Relaxed surfaces of Gd2Si2O7 (P-1)

Miller indices refer to the conventional cell with roughly a = 6.7 Å, b = 6.7 Å, c = 12.1 Å, alpha = 94.3°, beta = 90.6°, gamma = 91.4°. A slab's termination, or an adsorbate's site, needn't be the most stable one. Unless it was free, the lattice is the bulk crystal's, which may come from another functional.

A (001) slab (8 Gd, 28 O and 8 Si atoms), relaxed in r2SCAN:
44
Lattice="6.679 0 0 -0.1787 6.7107 0 0 0 27.3156" pbc="T T F"
O 4.295 2.105 8.11
O 4.097 5.12 8.443
O 0.197 1.201 8.671
Gd 2.52 1.175 9.037
O 1.632 5.646 9.034
Si 5.505 1.98 9.169
Gd 6.025 5.715 9.315
Si 2.93 4.803 9.447
O 2.432 3.292 10.013
O 5.923 3.364 9.956
O 4.829 0.805 10.179
O 3.482 5.08 11.063
O 2.112 0.824 11.286
O 6.511 5.814 11.526
Si 2.857 3.603 11.636
Si 0.932 0.262 12.237
O 4.019 2.682 12.195
Gd 6.064 3.668 12.255
Gd 4.236 0.396 12.373
O 1.653 3.811 12.639
O 6.482 1.38 12.675
O 1.441 6.517 13.646
O 4.567 5.179 13.67
O 6.384 3.605 14.64
O 4.533 1.175 14.677
Gd 1.951 4.589 14.943
Gd 0.123 1.318 15.06
O 2.167 2.303 15.12
Si 5.255 4.723 15.078
Si 3.33 1.383 15.68
O 6.176 5.883 15.789
O 4.075 4.162 16.03
O 2.526 6.616 16.253
O 1.358 4.18 17.136
O 3.755 1.694 17.303
O 0.264 1.622 17.359
Si 3.257 0.182 17.869
Gd -0.017 5.981 18.001
Si 0.681 3.006 18.146
Gd 3.667 3.811 18.278
O 4.376 6.05 18.281
O 5.99 3.784 18.644
O 1.911 6.576 18.873
O 1.891 2.88 19.205

A (001) slab (16 Gd, 56 O and 16 Si atoms), relaxed in r2SCAN with the first 51 atoms held:
88
Lattice="6.679 0 0 -0.1787 6.7107 0 0 0 38.4541" pbc="T T F"
Si 3.174 1.201 12.345
O 4.061 4.249 12.491
O 6.296 5.753 12.465
O 2.134 6.591 12.758
O 3.734 1.693 13.894
O 1.588 4.072 14.045
O 0.235 1.676 14.054
Gd 0.381 6.123 14.58
Gd 3.883 3.977 14.688
O 4.748 6.126 14.806
Si 0.658 2.996 14.871
Si 3.903 0.595 15.12
O 6.099 3.921 15.404
O 2.348 6.625 15.615
O 1.592 2.576 16.192
O 4.438 1.547 16.361
O 3.503 4.208 16.938
O 6.61 0.202 17.149
Si 2.127 3.528 17.433
Si 5.372 1.127 17.682
O 1.103 4.708 17.747
Gd 2.147 0.145 17.865
Gd 5.47 4.71 17.974
O 4.442 0.051 18.508
O 5.795 2.447 18.499
O 2.296 2.429 18.659
O 3.717 4.243 19.795
O 6.234 5.081 20.088
O 1.791 6.585 20.062
Si 2.855 2.922 20.208
O 3.897 1.829 20.784
Gd 5.917 2.894 20.919
Si 0.52 6.099 20.918
Gd 3.957 6.249 21.036
O 1.597 3.121 21.19
O 6.314 0.582 21.338
O 4.647 4.403 22.31
O 1.047 5.568 22.348
O 6.238 2.678 23.321
O 4.276 0.139 23.468
Gd 1.737 3.722 23.622
Gd 6.635 0.366 23.739
Si 5.175 3.872 23.74
O 1.976 1.431 23.874
Si 3.018 0.338 24.45
O 3.904 3.386 24.596
O 6.139 4.89 24.57
O 1.978 5.728 24.863
O 3.577 0.831 25.999
O 0.078 0.814 26.159
O 1.431 3.209 26.15
O 1.726 1.435 8.042
O 0.319 5.537 8.043
O 3.654 5.957 8.027
O 4.75 3.36 8.384
Gd 0.382 3.389 8.526
Si 0.855 0.218 8.74
Si 3.862 4.635 8.89
Gd 3.847 1.167 9.061
O 6.227 1.141 9.252
O 2.462 3.95 9.446
O 1.444 6.642 10.188
O 4.609 5.285 10.263
O 6.455 3.598 11.051
O 4.435 1.114 11.37
Gd 0.124 1.209 11.563
Gd 1.918 4.643 11.575
Si 5.344 4.7 11.595
O 2.117 2.296 11.797
Gd 0.267 5.283 26.68
Gd 3.655 3.116 26.827
O 4.627 5.184 26.77
Si 0.531 2.121 26.989
Si 3.652 6.38 27.164
O 5.977 3.034 27.586
O 2.311 5.645 27.722
O 1.532 1.757 28.235
O 4.477 0.501 28.4
O -0.148 5.796 29.104
O 3.442 3.185 29.194
Si 5.451 0.002 29.682
Si 2.119 2.333 29.695
Gd 5.599 3.5 29.87
Gd 2.153 5.672 29.954
O 1.173 3.539 30.285
O 5.818 1.37 30.406
O 4.403 5.551 30.458
O 2.355 1.046 30.595
